Relaxed structures from a DFT study of a free-standing (100) film of 6 cation layers cut from non-polar orthorhombic (Pbcn) ZrO2; indexed on a 5.0 × 5.6 × 5.2 Å cell, at +3% biaxial strain, bare

They can include metastable forms, forms that only their symmetry keeps from distorting, and reference structures, such as a clean host or a free molecule. Many lattices were held, and may come from another functional. Learned potentials proposed many of the starting structures, and made any amorphous part.

A bulk crystal (ZrO2), relaxed in r2SCAN+rVV10 with the lattice of the film's plane held:
{"group": "Pbcn", "cell": {"a": 4.887, "b": 5.783, "c": 5.338}, "sites": [["O", "8d", 0.2258, 0.1071, 0.9244], ["Zr", "4c", 0, 0.1787, 0.25]]}

A film (24 O and 12 Zr atoms), relaxed in r2SCAN+rVV10:
36
Lattice="5.3385 0 0 0 5.7835 0 0 0 28.3" pbc="T T F"
O 0.388 0.504 6.984
O 3.057 5.274 6.984
Zr 4.149 0.797 8.052
Zr 1.479 4.982 8.052
O 2.271 0.605 9.231
O 4.94 5.174 9.232
O 4.93 2.312 9.317
O 2.261 3.467 9.317
Zr 1.276 1.911 10.482
Zr 3.945 3.868 10.482
O 3.046 2.261 11.585
O 0.377 3.518 11.585
O 0.386 0.64 11.835
O 3.055 5.139 11.835
Zr 3.978 1.014 12.929
Zr 1.309 4.765 12.929
O 2.233 0.62 14.034
O 4.902 5.158 14.034
O 4.902 2.267 14.266
O 2.233 3.512 14.266
Zr 1.309 1.874 15.371
Zr 3.978 3.905 15.371
O 3.055 2.247 16.465
O 0.386 3.532 16.465
O 0.377 0.627 16.716
O 3.046 5.153 16.715
Zr 3.945 0.977 17.818
Zr 1.276 4.803 17.818
O 2.261 0.575 18.983
O 4.93 5.204 18.983
O 4.94 2.282 19.069
O 2.271 3.497 19.068
Zr 1.48 2.091 20.248
Zr 4.149 3.689 20.248
O 3.057 2.384 21.316
O 0.388 3.397 21.316
